Relaxed structures from a DFT study of F on C's site in SiC (F-43m)

They can include metastable forms and reference structures, such as a clean host or a free molecule. Learned potentials proposed many of the starting structures, and made any amorphous part.

A periodic cell (C127FSi128, charge +1), relaxed in HSE06:
256
Lattice="-8.6979 8.6979 8.6979 8.6979 -8.6979 8.6979 8.6979 8.6979 -8.6979" pbc="T T T"
Si 8.693 8.694 -8.693
Si 8.665 6.536 -6.523
C 7.593 5.439 -5.433
C 5.427 7.62 -5.428
C 9.78 7.599 -5.447
C 7.608 9.783 -5.435
Si 10.864 6.484 -4.388
Si 8.698 8.692 -4.352
Si 8.665 4.349 -4.336
Si 4.343 4.355 -4.341
Si 6.512 6.529 -4.344
Si 4.345 8.709 -4.337
C 3.261 3.263 -3.254
C 7.589 3.261 -3.252
C 5.427 5.445 -3.253
C 9.78 5.426 -3.273
C 7.608 7.611 -3.261
C 3.26 11.963 -3.252
C 3.258 7.641 -3.232
C 5.432 9.795 -3.245
Si 4.344 2.174 -2.166
Si 8.693 2.179 -2.178
Si 13.048 2.177 -2.176
Si 10.869 4.346 -2.18
Si 2.178 4.353 -2.166
Si 6.511 4.352 -2.167
Si 4.345 6.536 -2.163
Si 8.698 6.52 -2.18
Si 6.525 8.7 -2.172
Si 4.345 10.889 -2.16
Si 2.166 8.737 -2.136
C 3.261 1.082 -1.08
C 7.613 1.089 -1.089
C 11.959 1.094 -1.092
C 1.093 3.263 -1.078
C 5.431 3.262 -1.08
C 9.783 3.262 -1.092
C 3.262 5.443 -1.08
C 7.608 5.438 -1.089
C 11.96 5.428 -1.095
C 1.082 7.622 -1.077
C 5.432 7.628 -1.077
C 9.792 7.6 -1.096
C 1.087 16.298 -1.084
C 3.244 9.87 -1.002
C 3.272 14.095 -1.049
Si 4.35 -0.002 0.002
Si 8.713 0.014 -0.003
Si 13.042 0.008 -0.001
Si 2.175 2.173 0.006
Si 6.523 2.175 0
Si 10.873 2.18 -0.002
Si 8.697 4.348 -0.002
Si 13.045 4.345 -0.002
Si -0.001 4.35 0.001
Si 4.347 4.351 0.004
Si 2.171 6.529 0.002
Si 6.525 6.525 0
Si 10.876 6.514 -0.004
Si 4.345 8.713 0.017
Si 2.162 15.217 0.014
Si 2.001 10.933 0.06
C 7.637 -1.07 1.091
C 11.959 -1.079 1.089
C 16.287 -1.078 1.086
C 1.085 1.082 1.088
C 5.438 1.083 1.087
C 9.791 1.096 1.089
C 14.129 1.094 1.087
C -1.088 3.262 1.087
C 3.262 3.262 1.087
C 7.61 3.262 1.087
C 11.96 3.262 1.087
C 1.085 5.441 1.087
C 5.438 5.441 1.088
C 9.791 5.427 1.086
C 3.26 7.621 1.091
C 7.637 7.593 1.083
C 5.503 9.748 1.091
C 1.022 9.76 1.111
F 4.111 11.96 1.087
C 1.022 14.159 1.063
Si 2.001 12.986 2.114
Si 8.717 -2.164 2.179
Si 13.041 -2.166 2.18
Si 2.171 -0.005 2.172
Si 6.525 -0.002 2.174
Si 10.876 0.009 2.178
Si 15.209 0.008 2.177
Si -0.001 2.173 2.174
Si 4.347 2.172 2.17
Si 8.697 2.175 2.176
Si 13.045 2.178 2.177
Si -2.175 4.348 2.174
Si 6.523 4.349 2.174
Si 10.873 4.343 2.176
Si 2.175 4.35 2.168
Si -0.005 6.527 2.17
Si 4.35 6.525 2.172
Si 8.713 6.509 2.177
Si 2.162 8.702 2.16
Si 6.577 8.659 2.184
Si -0.055 10.855 2.192
Si 4.577 10.745 2.302
C 3.272 9.824 3.223
C 3.244 14.049 3.176
C 7.633 -3.255 3.268
C 11.957 -3.25 3.273
C 5.432 -1.105 3.252
C 9.792 -1.077 3.27
C 3.262 1.08 3.254
C 7.608 1.086 3.263
C 11.96 1.095 3.269
C -3.26 3.262 3.266
C 1.093 3.26 3.253
C 5.431 3.261 3.255
C 9.783 3.261 3.266
C -1.085 5.438 3.26
C 3.261 5.441 3.255
C 7.613 5.435 3.263
C 11.959 5.429 3.266
C 1.087 7.621 3.258
C 5.445 7.611 3.259
C -1.122 9.773 3.274
C 1.022 11.936 3.286
Si 6.525 -2.177 4.346
Si 4.345 -0.012 4.337
Si 2.178 2.171 4.34
Si 6.511 2.172 4.341
Si 4.344 4.349 4.341
Si 0.015 4.351 4.334
Si -2.171 6.526 4.344
Si 2.176 6.529 4.338
Si -0.008 8.701 4.346
Si 2.162 10.886 4.345
Si 4.345 13.03 4.334
Si 8.717 -4.344 4.359
Si 10.876 -2.157 4.366
Si 8.698 0.003 4.354
Si -2.173 2.175 4.351
Si 10.869 2.177 4.354
Si -4.348 4.347 4.35
Si 8.693 4.344 4.353
Si 6.527 6.518 4.352
Si 10.874 6.513 4.354
Si -4.352 8.691 4.355
Si 4.365 8.696 4.35
Si -2.195 10.872 4.358
C 5.432 -3.272 5.419
C 9.792 -3.253 5.446
C 3.258 -1.117 5.406
C 7.608 -1.088 5.436
C 1.095 1.079 5.426
C 5.427 1.079 5.427
C 9.78 1.098 5.447
C -1.061 3.258 5.419
C 3.261 3.26 5.428
C 7.589 3.262 5.426
C -3.253 5.434 5.436
C 1.096 5.441 5.427
C 5.426 5.44 5.428
C 9.785 5.433 5.447
C -1.086 7.612 5.435
C 3.261 7.625 5.422
C 7.612 7.609 5.437
C -3.272 9.782 5.444
C 1.087 9.788 5.425
C 5.445 9.787 5.436
C 3.26 11.956 5.426
C 7.637 -5.433 5.453
C -5.437 7.597 5.45
Si 8.713 -6.526 6.538
Si 6.525 -4.349 6.521
Si 4.345 -2.186 6.511
Si 8.698 -2.169 6.527
Si 2.178 -0.018 6.506
Si 6.512 -0.005 6.518
Si 0.019 2.17 6.513
Si 4.343 2.169 6.515
Si 8.665 2.174 6.511
Si 6.503 4.35 6.515
Si 10.86 4.335 6.527
Si -2.121 4.358 6.485
Si 2.18 4.351 6.515
Si -4.333 6.525 6.522
Si 0.017 6.533 6.514
Si 4.346 6.53 6.517
Si 8.69 6.52 6.526
Si -6.522 8.692 6.534
Si -2.171 8.703 6.52
Si 2.176 8.708 6.518
Si 6.527 8.695 6.528
C 7.613 -7.612 7.612
C 5.438 -5.437 7.606
C 7.608 -3.26 7.609
C 5.427 -1.097 7.602
C -1.065 1.08 7.604
C 3.259 1.076 7.599
C 7.593 1.084 7.608
C -3.195 3.265 7.574
C 1.097 3.261 7.605
C 5.424 3.26 7.606
C 9.72 3.286 7.586
C -1.064 5.444 7.602
C 3.261 5.443 7.604
C 7.576 5.448 7.599
C -3.253 7.61 7.613
C 1.096 7.62 7.605
C 5.426 7.619 7.607
Si -4.121 4.476 8.57
Si 6.523 -6.523 8.698
Si 6.511 -2.182 8.695
Si 0.019 -0.01 8.693
Si 4.343 -0.008 8.692
Si 8.665 -0.013 8.697
Si -2.122 2.167 8.69
Si 2.181 2.169 8.693
Si 6.505 2.172 8.695
Si 0.022 4.354 8.692
Si 4.343 4.351 8.695
Si 8.643 4.366 8.68
Si 2.18 6.531 8.695
Si 6.503 6.532 8.697
Si -2.121 6.562 8.688
C 5.431 -3.269 9.785
C 3.261 -1.095 9.784
C 7.589 -1.097 9.786
C 1.097 1.081 9.784
C 5.424 1.082 9.783
C -1.064 3.262 9.785
C 3.26 3.262 9.785
C 7.59 3.262 9.785
C 1.097 5.442 9.786
C 5.424 5.441 9.787
C -3.195 5.473 9.782
C -5.438 7.601 9.782
Si 4.344 -2.183 10.873
Si 2.18 -0.008 10.875
Si 6.503 -0.009 10.873
Si 0.022 2.169 10.878
Si 4.343 2.172 10.875
Si -2.122 4.356 10.879
Si 2.181 4.354 10.877
Si 6.505 4.352 10.875
Si -4.353 6.508 10.856
C 1.096 -1.096 11.965
C 5.426 -1.096 11.963
C -1.064 1.079 11.968
C 3.261 1.081 11.966
C -3.195 3.258 11.996
C 1.097 3.263 11.965
C 5.424 3.263 11.964
Si 0.017 -0.01 13.056
Si -2.121 2.165 13.085
Si 2.18 2.172 13.055
C 1.096 1.082 14.143

A periodic cell (C127FSi128, charge +3), relaxed in DD-r2SCAN (15.3% exact exchange):
256
Lattice="-8.6886 8.6886 8.6886 8.6886 -8.6886 8.6886 8.6886 8.6886 -8.6886" pbc="T T T"
Si 8.655 6.537 -6.483
C 5.429 7.603 -5.429
Si 4.344 4.346 -4.345
Si 8.689 4.344 -4.338
Si 6.51 6.519 -4.338
Si 4.343 8.682 -4.343
C 3.258 3.259 -3.259
C 7.603 3.259 -3.259
C 11.946 3.258 -3.257
C 5.43 5.43 -3.258
C 9.773 5.431 -3.257
C 3.258 7.601 -3.259
C 7.6 7.603 -3.257
C 5.427 9.778 -3.255
C 3.266 11.944 -3.262
Si 4.347 2.184 -2.176
Si 8.692 2.176 -2.174
Si 13.032 2.171 -2.169
Si 2.173 4.347 -2.172
Si 6.517 4.346 -2.172
Si 10.86 4.344 -2.169
Si 4.344 6.513 -2.172
Si 8.687 6.516 -2.169
Si 6.515 8.682 -2.171
Si 4.34 10.832 -2.168
C 3.257 1.091 -1.085
C 7.603 1.087 -1.084
C 11.946 1.086 -1.086
C 1.085 3.26 -1.085
C 5.43 3.259 -1.087
C 9.774 3.258 -1.086
C 3.258 5.431 -1.086
C 7.602 5.43 -1.086
C 1.085 7.602 -1.086
C 5.431 7.601 -1.086
C 3.258 9.769 -1.086
C 1.092 11.953 -1.077
Si 4.344 0.026 -0.006
Si 13.029 0.002 0
Si 2.17 2.186 0.002
Si 6.516 2.177 -0.003
Si 10.86 2.171 -0.003
Si -0.002 4.348 0.001
Si 4.343 4.347 -0.001
Si 8.687 4.344 -0.003
Si 2.172 6.513 0
Si 6.517 6.513 0
Si 0.001 8.682 0
Si 4.347 8.673 0.003
Si 2.177 10.833 -0.006
C 3.266 -1.082 1.09
C 11.947 -1.087 1.085
C 16.286 -1.082 1.089
C 1.082 1.092 1.089
C 5.427 1.084 1.084
C 9.774 1.084 1.084
C 14.117 1.088 1.086
C 3.257 3.26 1.087
C 7.6 3.258 1.084
C 11.946 3.258 1.085
C 1.085 5.43 1.087
C 5.429 5.431 1.085
C 9.774 5.43 1.085
C -1.085 7.604 1.086
C 3.258 7.602 1.087
C 7.604 7.601 1.086
C 1.089 9.78 1.082
C 5.433 9.77 1.089
C -1.082 11.951 1.082
C 3.249 11.953 1.08
C 1.092 14.111 1.08
Si 4.34 -2.176 2.201
Si 13.029 -2.172 2.173
Si 2.154 0.037 2.208
Si 6.515 -0.001 2.17
Si 10.858 -0.007 2.165
Si 15.193 0.008 2.18
Si -0.008 2.184 2.18
Si 4.343 2.179 2.17
Si 8.68 2.165 2.16
Si 13.032 2.174 2.166
Si 2.171 4.348 2.173
Si 6.509 4.342 2.165
Si 10.858 4.342 2.158
Si 0.003 6.518 2.169
Si 4.344 6.513 2.173
Si 8.69 6.516 2.166
Si 2.172 8.682 2.171
Si 6.524 8.678 2.18
Si 4.364 10.828 2.205
Si 0.001 10.862 2.171
Si 2.177 13.039 2.2
C 3.258 -3.258 3.264
C 7.607 -3.254 3.263
C 11.947 -3.258 3.258
C 1.083 -1.082 3.263
C 5.427 -1.089 3.255
C 9.774 -1.087 3.256
C -1.09 1.09 3.262
C 3.262 1.091 3.263
C 7.599 1.083 3.255
C 11.951 1.081 3.253
C -3.261 3.261 3.261
C 1.085 3.26 3.26
C 5.429 3.258 3.256
C 9.771 3.255 3.253
C -1.086 5.429 3.258
C 3.258 5.431 3.258
C 7.597 5.435 3.253
C -3.258 7.604 3.257
C 1.086 7.604 3.257
C 5.43 7.602 3.26
C -1.083 9.778 3.255
C 3.253 9.773 3.26
C -3.258 11.947 3.257
C 1.089 11.951 3.253
C -1.088 14.115 3.26
Si 10.86 -2.175 4.343
Si 8.681 -0.011 4.336
Si 10.843 2.137 4.308
Si -2.174 2.175 4.346
Si 6.505 2.165 4.336
Si 0.004 4.347 4.345
Si 4.34 4.345 4.343
Si 8.653 4.327 4.308
Si -2.152 6.528 4.324
Si 2.174 6.517 4.343
Si 6.51 6.516 4.345
Si 0.006 8.694 4.34
Si -2.168 10.867 4.34
Si 4.347 -4.347 4.36
Si 8.696 -4.347 4.351
Si 2.169 -2.169 4.36
Si 6.515 -2.173 4.351
Si -0.008 0.008 4.355
Si 4.343 -0.001 4.351
Si 2.169 2.18 4.351
Si 4.346 8.683 4.35
Si 2.172 10.862 4.351
C 7.604 -5.43 5.432
C 5.431 -3.258 5.432
C 9.775 -3.257 5.431
C 3.258 -1.085 5.432
C 7.6 -1.087 5.43
C 1.086 1.088 5.432
C 5.429 1.084 5.43
C 9.772 1.081 5.427
C -1.089 3.261 5.433
C 3.259 3.259 5.431
C 7.597 3.256 5.427
C -3.263 5.424 5.435
C 1.087 5.431 5.43
C 5.429 5.43 5.43
C 9.771 5.439 5.427
C -1.085 7.604 5.43
C 3.257 7.603 5.43
C 7.605 7.6 5.433
C -3.258 9.776 5.43
C 1.086 9.776 5.429
C 5.43 9.773 5.431
Si 10.663 4.147 6.309
Si -4.229 6.633 6.4
Si 8.69 -6.51 6.517
Si 6.517 -4.344 6.52
Si 4.344 -2.172 6.52
Si 8.687 -2.175 6.517
Si 2.172 0.002 6.52
Si 6.51 -0.006 6.514
Si 10.857 -0.015 6.513
Si 8.655 2.139 6.496
Si 0.006 2.174 6.517
Si 4.34 2.171 6.517
Si 2.174 4.346 6.517
Si 6.501 4.341 6.513
Si -2.147 4.351 6.516
Si 0.012 6.52 6.513
Si 4.34 6.516 6.517
Si 8.66 6.513 6.521
Si -6.51 8.715 6.516
Si -2.152 8.709 6.505
Si 2.174 8.69 6.516
Si 6.51 8.688 6.517
F -5.301 5.561 7.473
C 7.597 -7.597 7.598
C 5.429 -5.429 7.602
C 3.258 -3.258 7.602
C 7.602 -3.258 7.603
C 1.086 -1.087 7.602
C 5.43 -1.086 7.603
C -1.081 1.081 7.598
C 3.258 1.086 7.603
C 7.6 1.084 7.607
C -3.255 3.255 7.594
C 1.087 3.258 7.603
C 5.429 3.258 7.602
C -1.081 5.43 7.603
C 3.258 5.431 7.603
C 7.596 5.431 7.602
C -3.263 7.598 7.609
C 1.087 7.603 7.602
C 5.429 7.603 7.603
Si 8.653 -8.652 8.706
Si 6.509 -6.509 8.691
Si 4.343 -4.343 8.686
Si 2.173 -2.172 8.686
Si 6.517 -2.172 8.687
Si 0.007 -0.007 8.691
Si 4.344 0.001 8.687
Si -2.136 2.137 8.706
Si 2.175 2.171 8.689
Si 6.51 2.173 8.689
Si 0.014 4.342 8.691
Si 4.34 4.344 8.689
Si 8.66 4.35 8.683
Si -2.147 6.517 8.682
Si 2.174 6.516 8.687
Si 6.501 6.52 8.692
Si 0.004 8.688 8.686
Si -4.137 4.147 8.886
Si -6.714 6.724 8.886
C 7.6 -5.428 9.775
C 5.43 -3.257 9.774
C 3.258 -1.086 9.774
C 1.087 1.084 9.775
C 5.431 1.088 9.774
C -1.081 3.255 9.778
C 3.258 3.258 9.775
C -3.255 5.439 9.778
C 1.087 5.43 9.775
C 5.429 5.431 9.775
C -1.089 7.6 9.772
Si 4.347 -2.168 10.849
Si 6.516 -4.341 10.856
Si 2.175 0 10.856
Si 6.521 0.005 10.854
Si 0.011 2.165 10.868
Si 4.345 2.176 10.857
Si -2.136 4.327 10.896
Si 2.175 4.344 10.862
Si 6.51 4.344 10.86
Si 0.006 6.516 10.859
C 3.257 -3.259 11.942
C 1.088 -1.088 11.949
C 3.256 1.087 11.946
C 1.087 3.258 11.949
C -1.083 1.083 11.95
C -3.255 3.256 11.952
Si 4.344 -4.338 13.007
Si 2.178 -2.172 13.007
Si 0.002 -0.001 13.034
Si 4.356 0.02 13.013
Si -2.164 2.165 13.044
Si 2.175 2.177 13.033
C 3.251 -1.09 14.124
C 1.088 1.084 14.122
C 1.082 -1.082 16.283

A periodic cell (C127FSi128, charge +1), relaxed in DD-r2SCAN (15.3% exact exchange):
256
Lattice="-8.6886 8.6886 8.6886 8.6886 -8.6886 8.6886 8.6886 8.6886 -8.6886" pbc="T T T"
Si 8.685 8.685 -8.684
Si 8.656 6.529 -6.516
C 7.585 5.433 -5.427
C 5.422 7.612 -5.422
C 9.77 7.591 -5.441
C 7.601 9.773 -5.429
Si 10.853 6.478 -4.382
Si 8.656 4.345 -4.331
Si 4.339 4.35 -4.336
Si 6.505 6.522 -4.339
Si 4.341 8.7 -4.332
Si 8.689 8.683 -4.347
C 9.77 5.42 -3.269
C 7.601 7.603 -3.257
C 3.258 3.26 -3.25
C 7.581 3.257 -3.248
C 5.422 5.439 -3.249
C 3.255 7.632 -3.228
C 5.427 9.785 -3.241
C 3.258 11.95 -3.248
Si 4.341 2.172 -2.164
Si 8.685 2.177 -2.176
Si 13.035 2.174 -2.174
Si 2.177 4.348 -2.163
Si 6.505 4.347 -2.164
Si 10.858 4.342 -2.177
Si 4.341 6.529 -2.16
Si 8.689 6.513 -2.177
Si 6.519 8.691 -2.169
Si 4.341 10.878 -2.156
Si 2.164 8.727 -2.133
C 3.258 1.081 -1.079
C 7.606 1.088 -1.087
C 11.947 1.093 -1.091
C 1.093 3.26 -1.077
C 5.426 3.258 -1.079
C 9.774 3.259 -1.091
C 3.259 5.438 -1.078
C 7.601 5.432 -1.088
C 11.948 5.423 -1.093
C 1.081 7.614 -1.075
C 5.427 7.62 -1.076
C 9.783 7.592 -1.094
C 1.087 16.28 -1.082
C 3.242 9.86 -1
C 3.271 14.078 -1.045
Si 4.347 -0.002 0.002
Si 8.705 0.014 -0.002
Si 13.029 0.008 0
Si 2.174 2.171 0.006
Si 6.517 2.173 0.001
Si 10.863 2.178 -0.001
Si 0 4.346 0.001
Si 4.344 4.346 0.004
Si 8.688 4.343 -0.001
Si 13.032 4.34 -0.002
Si 2.17 6.522 0.003
Si 6.519 6.518 0.001
Si 10.865 6.507 -0.004
Si 4.341 8.704 0.018
Si 2.161 15.2 0.015
Si 1.998 10.923 0.062
C 7.63 -1.069 1.09
C 11.947 -1.078 1.088
C 16.27 -1.076 1.086
C 1.085 1.081 1.087
C 5.433 1.082 1.086
C 9.782 1.095 1.088
C 14.114 1.093 1.086
C -1.086 3.258 1.086
C 3.26 3.258 1.086
C 7.603 3.258 1.086
C 11.948 3.258 1.086
C 1.085 5.435 1.086
C 5.433 5.435 1.087
C 9.782 5.421 1.085
C 3.258 7.613 1.09
C 7.63 7.585 1.083
C 5.499 9.739 1.091
C 1.02 9.75 1.11
F 4.121 11.947 1.086
C 1.021 14.143 1.063
Si 1.998 12.971 2.11
Si 8.709 -2.162 2.177
Si 13.028 -2.164 2.178
Si 2.17 -0.005 2.17
Si 6.519 -0.002 2.172
Si 10.865 0.009 2.176
Si 15.194 0.008 2.175
Si 0 2.171 2.171
Si 4.344 2.17 2.168
Si 8.688 2.173 2.174
Si 13.032 2.176 2.175
Si -2.171 4.344 2.172
Si 2.174 4.346 2.166
Si 6.517 4.344 2.172
Si 10.863 4.338 2.174
Si -0.004 6.52 2.168
Si 4.347 6.518 2.17
Si 8.705 6.502 2.175
Si 2.161 8.693 2.158
Si 6.571 8.65 2.182
Si -0.055 10.843 2.19
Si 4.573 10.737 2.296
C 5.427 -1.103 3.248
C 1.093 3.257 3.249
C 3.271 9.816 3.217
C 3.242 14.033 3.173
C 7.626 -3.252 3.265
C 11.946 -3.247 3.27
C 9.783 -1.076 3.267
C 3.259 1.079 3.251
C 7.601 1.084 3.26
C 11.948 1.094 3.266
C -3.256 3.259 3.263
C 5.426 3.258 3.251
C 9.774 3.258 3.263
C -1.082 5.432 3.257
C 3.258 5.435 3.251
C 7.606 5.429 3.26
C 11.947 5.423 3.263
C 1.087 7.614 3.255
C 5.441 7.603 3.256
C -1.12 9.763 3.27
C 1.02 11.923 3.283
Si 6.519 -2.175 4.342
Si 4.341 -0.012 4.333
Si 8.689 0.003 4.35
Si -2.169 2.173 4.346
Si 2.177 2.168 4.336
Si 6.505 2.169 4.337
Si 10.858 2.175 4.35
Si -4.342 4.342 4.346
Si 0.016 4.347 4.33
Si 4.341 4.345 4.336
Si 8.685 4.34 4.348
Si -2.168 6.52 4.339
Si 2.175 6.522 4.334
Si 6.521 6.511 4.348
Si -0.007 8.692 4.341
Si 4.362 8.688 4.345
Si 2.161 10.876 4.34
Si 4.341 13.015 4.329
Si 8.709 -4.34 4.355
Si 10.865 -2.155 4.362
Si 10.863 6.506 4.351
Si -4.346 8.682 4.351
Si -2.192 10.86 4.353
C 7.63 -5.427 5.448
C 5.427 -3.269 5.413
C 9.783 -3.25 5.441
C 3.255 -1.116 5.401
C 7.601 -1.087 5.43
C 1.094 1.078 5.42
C 5.422 1.078 5.421
C 9.77 1.097 5.442
C -1.059 3.255 5.413
C 3.258 3.257 5.422
C 7.581 3.259 5.421
C -3.248 5.428 5.431
C 1.096 5.436 5.421
C 5.421 5.434 5.422
C 9.775 5.427 5.442
C -5.43 7.588 5.445
C -1.084 7.604 5.429
C 3.258 7.617 5.416
C 7.605 7.601 5.432
C -3.268 9.771 5.439
C 1.087 9.779 5.419
C 5.441 9.777 5.43
C 3.258 11.943 5.42
Si 8.705 -6.519 6.531
Si 6.519 -4.345 6.515
Si 4.341 -2.184 6.504
Si 8.689 -2.167 6.52
Si 2.176 -0.017 6.499
Si 6.505 -0.005 6.511
Si 0.02 2.168 6.506
Si 4.339 2.166 6.508
Si 8.656 2.172 6.504
Si 2.179 4.347 6.508
Si 6.497 4.345 6.508
Si 10.849 4.329 6.522
Si -2.118 4.354 6.478
Si -4.327 6.517 6.516
Si 0.018 6.526 6.507
Si 4.343 6.523 6.51
Si 8.682 6.513 6.52
Si -6.514 8.683 6.527
Si -2.168 8.694 6.514
Si 2.175 8.699 6.511
Si 6.521 8.686 6.522
C 7.606 -7.604 7.604
C 5.433 -5.431 7.598
C 7.601 -3.257 7.601
C 5.422 -1.095 7.594
C -1.063 1.079 7.596
C 3.257 1.075 7.591
C 7.585 1.083 7.6
C -3.19 3.263 7.567
C 1.097 3.257 7.597
C 5.419 3.257 7.598
C 9.709 3.282 7.578
C -1.061 5.439 7.594
C 3.258 5.437 7.596
C 7.568 5.442 7.591
C -3.248 7.602 7.605
C 1.096 7.612 7.597
C 5.421 7.611 7.599
Si -4.116 4.468 8.565
Si 6.517 -6.516 8.689
Si 6.505 -2.18 8.686
Si 0.02 -0.01 8.684
Si 4.339 -0.008 8.683
Si 8.656 -0.013 8.688
Si -2.118 2.165 8.681
Si 2.179 2.167 8.684
Si 6.498 2.169 8.686
Si 0.023 4.35 8.683
Si 4.339 4.347 8.686
Si 8.634 4.362 8.671
Si 2.179 6.525 8.686
Si 6.497 6.525 8.688
Si -2.118 6.555 8.679
C 5.426 -3.265 9.775
C 3.258 -1.094 9.773
C 7.581 -1.096 9.776
C 1.097 1.08 9.774
C 5.419 1.081 9.773
C -1.061 3.258 9.775
C 3.257 3.258 9.775
C 7.581 3.258 9.775
C 1.097 5.436 9.776
C 5.419 5.435 9.776
C -3.19 5.466 9.77
C -5.431 7.592 9.771
Si -4.347 6.501 10.843
Si 4.341 -2.18 10.861
Si 2.179 -0.008 10.863
Si 6.497 -0.009 10.862
Si 0.023 2.167 10.866
Si 4.339 2.17 10.863
Si 2.179 4.349 10.866
Si 6.498 4.347 10.864
Si -2.118 4.352 10.868
C 1.096 -1.095 11.952
C 5.421 -1.094 11.95
C -1.061 1.078 11.956
C 3.258 1.079 11.954
C -3.19 3.254 11.983
C 1.097 3.259 11.953
C 5.419 3.26 11.952
Si 0.018 -0.01 13.043
Si 2.179 2.17 13.041
Si -2.118 2.163 13.071
C 1.096 1.081 14.129
